Relaxed surfaces of W4TeS7 (R3m)

Miller indices refer to the conventional cell with roughly a = 6.4 Å, c = 20.2 Å. A slab's termination, or an adsorbate's site, needn't be the most stable one. Unless it was free, the lattice is the bulk crystal's, which may come from another functional.

A (0001) slab (14 S, 2 Te and 8 W atoms), relaxed in r2SCAN+D4 with the first 8 atoms held:
24
Lattice="6.4192 0 0 -3.2096 5.5592 0 0 0 24.7982" pbc="T T F"
S 0 0 10.823
S -1.604 2.78 10.872
S 1.604 2.78 10.872
S 0 5.558 10.872
Te 0 3.706 13.926
S 1.607 0.928 14.328
S 4.812 0.928 14.328
S 3.21 3.704 14.328
Te 0 0 7.357
S -1.602 2.781 7.774
S 1.602 2.781 7.774
S 0 5.556 7.774
W 1.625 0.938 9.314
W 4.794 0.938 9.314
W 0 3.706 9.321
W 3.21 3.683 9.314
W 0 1.826 15.873
W 3.21 1.853 15.873
W -1.629 4.646 15.873
W 1.629 4.646 15.873
S 1.611 0.93 17.431
S 4.808 0.93 17.431
S 0 3.706 17.373
S 3.21 3.699 17.431

A (11-20) slab (28 S, 4 Te and 16 W atoms), relaxed in r2SCAN+D4:
48
Lattice="7.5313 0 0 2.06 9.679 0 0 0 27.5798" pbc="T T F"
S 4.58 5.61 6.56
S 7.303 0.65 7.076
W 3.613 7.142 7.853
Te 4.559 2.543 8.331
S 6.621 3.777 8.613
S 1.582 7.278 8.949
W 4.604 5.253 9.015
S 4.441 8.901 9.105
W 2.122 9.651 9.075
S 5.683 0.015 10.509
S 2.903 4.874 10.532
S 0.922 1.597 10.577
W 6.177 2.342 10.583
S 5.707 6.479 10.632
W 3.387 7.265 10.699
S 4.318 2.437 12.065
S 7.011 3.972 12.114
W 4.747 4.818 12.14
W 9.535 9.67 12.187
Te 8.733 7.095 12.261
S 4.242 8.821 12.301
W 6.096 2.402 13.709
S 5.687 0.025 13.801
S 0.821 1.541 13.797
S 2.951 4.864 13.779
S 5.617 6.381 13.783
W 3.36 7.242 13.871
Te 3.937 2.256 15.319
S 6.978 3.981 15.279
W 4.74 4.831 15.393
W 9.543 9.658 15.44
S 1.582 7.276 15.514
S 4.275 8.811 15.466
S 0.912 1.639 16.948
W 6.122 2.425 16.881
S 5.638 0.034 17.048
S 5.718 6.437 17.003
W 3.442 7.181 16.996
S 2.948 4.855 17.071
S 7.176 4.061 18.475
W 4.858 4.811 18.505
W 7.34 0.413 18.565
S 4.318 2.438 18.631
S 3.886 8.616 18.966
Te 1.823 7.382 19.249
W 6.349 2.303 19.727
S 4.568 5.489 20.504
S 7.316 0.77 21.02

A (10-17) slab (35 S, 5 Te and 20 W atoms), relaxed in r2SCAN+D4 with the first 21 atoms held:
60
Lattice="6.4192 0 0 -3.2096 14.5342 0 0 0 27.5376" pbc="T T F"
Te 0 2.08 11.749
W 1.583 7.081 12.096
W 4.836 7.081 12.096
S -1.604 11.101 12.385
S 1.604 11.101 12.385
S 1.607 4.741 12.644
S 4.812 4.741 12.644
W 0 9.575 13.352
W 3.21 9.596 13.367
S 3.21 13.583 13.64
S 0 13.56 13.684
S 0 7.225 13.9
Te 3.21 7.041 14.257
W -1.627 12.043 14.604
W 1.627 12.043 14.604
S 1.604 1.529 14.893
S 4.815 1.529 14.893
S -1.603 9.702 15.152
S 1.603 9.702 15.152
W 0 0.002 15.86
W 3.21 0.023 15.875
S 1.598 1.128 7.339
S 4.821 1.128 7.339
Te 0 11.948 7.386
S 3.21 12.257 7.482
W 0 14.272 8.403
W 3.21 14.25 8.416
S 3.21 3.647 8.639
S 0 3.611 8.687
W 1.632 2.097 9.606
W 4.787 2.097 9.606
S 1.613 6.135 9.874
S 4.807 6.135 9.874
S -1.591 14.23 10.162
S 1.591 14.23 10.162
W 0 4.635 10.861
W 3.21 4.608 10.851
S 0 8.629 11.13
S 3.21 8.597 11.179
S 3.21 2.258 11.408
S 3.21 3.986 16.076
S 0 3.976 16.161
S 3.21 12.189 16.406
Te 0 11.995 16.778
W 1.625 2.484 17.106
W 4.795 2.484 17.106
S 1.557 6.505 17.202
S 4.862 6.505 17.202
S 1.602 0.146 17.66
S 4.817 0.146 17.66
W 3.21 5.019 18.244
W 0 5.023 18.333
S 3.21 2.692 18.9
S 3.21 9.077 18.909
Te 0 2.493 19.295
W -1.635 7.434 19.297
W 1.635 7.434 19.297
S 1.665 5.277 20.116
S 4.754 5.277 20.116
S 0 8.362 20.647

A (01-18) slab (35 S, 5 Te and 20 W atoms), relaxed in r2SCAN+D4 with the first 24 atoms held:
60
Lattice="6.4192 0 0 0 16.2096 0 0 0 27.6948" pbc="T T F"
W 1.583 14.637 11.776
W 4.836 14.637 11.776
S 1.603 10.612 11.867
S 4.817 10.612 11.867
S 1.606 0.74 12.454
S 4.814 0.74 12.454
Te 0 7.906 12.625
W 0 12.084 12.909
W 3.21 12.06 12.916
S 3.21 8.066 12.993
S 3.21 14.387 13.534
S 0 14.406 13.579
W 1.627 9.552 14.025
W 4.792 9.552 14.025
S 1.607 5.528 14.116
S 4.812 5.528 14.116
S 1.604 11.865 14.703
S 4.815 11.865 14.703
Te 3.21 2.822 14.873
S 0 2.982 15.241
W 0 6.976 15.165
W 3.21 7 15.158
S 0 9.303 15.782
S 3.21 9.322 15.828
S 1.619 4.722 7.394
S 4.801 4.722 7.394
Te 0 1.901 8.122
S 3.21 2.062 8.507
W 0 5.933 8.636
W 3.21 5.959 8.631
W 1.627 3.541 9.551
W 4.792 3.541 9.551
S 1.607 15.702 9.618
S 4.813 15.702 9.618
S 1.614 5.853 10.371
S 4.805 5.853 10.371
Te 3.21 12.987 10.367
W 0 0.935 10.666
W 3.21 0.957 10.663
S 0 13.153 10.748
S 0 3.247 11.298
S 3.21 3.264 11.344
S 1.583 0.406 16.294
S 4.837 0.406 16.294
W 1.584 4.461 16.274
W 4.836 4.461 16.274
S 1.61 6.777 16.956
S 4.809 6.777 16.956
S 3.21 14.121 17.314
W 3.21 1.845 17.373
W 0 1.863 17.373
Te 0 13.478 17.898
S 3.21 4.172 18.025
S 0 4.19 18.074
W 1.711 15.56 18.429
W 4.709 15.56 18.429
S 1.594 1.637 19.165
S 4.825 1.637 19.165
S 0 14.755 19.976
S 3.21 15.294 20.225
